Relaxed structures: P63/mmc Hf(10-10) on Pnma PtSi(100)

4 cells of Hf(10-10) on 3 of PtSi(100), with [1-21-3] along [001]; the film is strained by +4.3% and −3.8% in the plane and +0.2% along its normal. The learned potential PET-MAD placed the film on the substrate, for up to three pairs of terminations. DFT then relaxed up to 6 Å on each side of the interface, with the rest of the substrate held and the rest of the film rigid, and the same atoms of each slab alone.

The interface (Hf40Pt30Si30), relaxed in r2SCAN+rVV10:
100
Lattice="0 5.9317 0 -10.8184 0 0 0 0 40.32" pbc="T T F"
Si -9.926 0.511 7.047
Si -6.319 0.511 7.047
Si -2.713 0.511 7.047
Pt -8.123 1.81 7.863
Pt -4.517 1.81 7.863
Pt -0.911 1.81 7.863
Pt -9.924 4.213 7.97
Pt -6.318 4.213 7.97
Pt -2.712 4.213 7.97
Si -8.119 5.472 8.812
Si -4.513 5.472 8.812
Si -0.907 5.472 8.812
Si -9.921 2.467 9.644
Si -6.315 2.467 9.644
Si -2.709 2.467 9.644
Pt -8.12 1.109 10.7
Pt -4.513 1.109 10.7
Pt -0.907 1.109 10.7
Pt -9.924 4.755 10.789
Pt -6.318 4.755 10.789
Pt -2.712 4.755 10.789
Si -8.119 3.408 11.664
Si -4.513 3.408 11.664
Si -0.907 3.408 11.664
Si -9.917 0.491 12.53
Si -6.311 0.491 12.53
Si -2.705 0.491 12.53
Pt -8.114 1.819 13.496
Pt -4.508 1.819 13.496
Pt -0.901 1.819 13.496
Pt -9.917 4.113 13.553
Pt -6.311 4.113 13.553
Pt -2.705 4.113 13.553
Si -8.114 5.441 14.52
Si -4.508 5.441 14.52
Si -0.901 5.441 14.52
Si -6.362 2.458 15.325
Si -2.692 2.487 15.313
Si -9.908 2.531 15.381
Pt -0.909 1.178 16.212
Pt -6.36 4.764 16.237
Pt -4.511 1.165 16.251
Pt -2.701 4.795 16.321
Pt -8.144 1.163 16.377
Pt -9.905 4.802 16.458
Si -4.512 3.482 17.283
Si -0.891 3.471 17.357
Si -8.142 3.471 17.54
Si -6.343 0.531 17.96
Si -2.65 0.485 18.078
Si -9.673 0.379 18.378
Pt -0.798 1.703 18.942
Pt -6.235 4.226 18.95
Pt -4.505 1.8 19.028
Pt -2.758 3.982 19.14
Pt -7.984 1.856 19.409
Pt -9.879 4.101 19.439
Si -1.053 5.205 20.212
Si -6.175 0.545 20.388
Si -3.744 5.799 20.372
Hf -10.078 0.944 21.205
Hf -2.223 2.067 21.231
Hf -7.92 4.59 21.206
Hf -5.038 3.458 21.286
Hf -10.508 3.69 22.4
Hf -7.554 1.877 22.466
Hf -2.325 5.05 22.531
Hf -4.956 0.462 22.692
Hf -0.853 1.333 24.038
Hf -3.603 2.772 24.015
Hf -6.355 4.176 24.092
Hf -9.009 5.725 24.108
Hf -9.03 2.769 25.074
Hf -6.296 1.282 25.225
Hf -0.902 4.256 25.175
Hf -3.585 5.749 25.235
Hf -10.364 0.537 26.921
Hf -2.25 2.02 26.921
Hf -4.955 3.503 26.921
Hf -7.659 4.986 26.921
Hf -4.958 0.535 27.893
Hf -7.663 2.018 27.893
Hf -10.367 3.501 27.893
Hf -2.253 4.984 27.893
Hf -0.9 1.279 29.68
Hf -3.604 2.762 29.68
Hf -6.309 4.245 29.68
Hf -9.014 5.728 29.68
Hf -6.31 1.279 30.675
Hf -9.015 2.762 30.675
Hf -0.901 4.245 30.675
Hf -3.605 5.728 30.675
Hf -10.368 0.538 32.406
Hf -2.254 2.021 32.406
Hf -4.959 3.504 32.406
Hf -7.663 4.987 32.406
Hf -4.959 0.538 33.32
Hf -7.663 2.021 33.32
Hf -10.368 3.504 33.32
Hf -2.254 4.987 33.32

The strained slab of P63/mmc Hf(10-10) alone (Hf40), relaxed in r2SCAN+rVV10:
40
Lattice="0 5.9317 0 -10.8184 0 0 0 0 25.6" pbc="T T F"
Hf -10.443 0.354 6.908
Hf -2.345 1.828 6.908
Hf -5.037 3.317 6.908
Hf -7.754 4.794 6.908
Hf -5.041 0.352 7.826
Hf -7.746 1.831 7.827
Hf -10.452 3.318 7.827
Hf -2.337 4.797 7.826
Hf -0.985 1.091 9.49
Hf -3.689 2.575 9.494
Hf -6.394 4.058 9.49
Hf -9.098 5.54 9.494
Hf -6.394 1.092 10.533
Hf -9.099 2.575 10.531
Hf -0.985 4.057 10.533
Hf -3.689 5.541 10.532
Hf -10.45 0.349 12.314
Hf -2.336 1.832 12.314
Hf -5.041 3.315 12.314
Hf -7.745 4.798 12.314
Hf -5.044 0.348 13.285
Hf -7.748 1.831 13.285
Hf -10.453 3.314 13.285
Hf -2.339 4.797 13.285
Hf -0.986 1.091 15.073
Hf -3.69 2.574 15.073
Hf -6.395 4.057 15.073
Hf -9.1 5.54 15.073
Hf -6.396 1.092 16.068
Hf -9.101 2.575 16.068
Hf -0.987 4.058 16.068
Hf -3.691 5.54 16.068
Hf -10.454 0.35 17.799
Hf -2.34 1.833 17.799
Hf -5.045 3.316 17.799
Hf -7.749 4.799 17.799
Hf -5.045 0.351 18.713
Hf -7.749 1.834 18.713
Hf -10.454 3.317 18.713
Hf -2.34 4.8 18.713
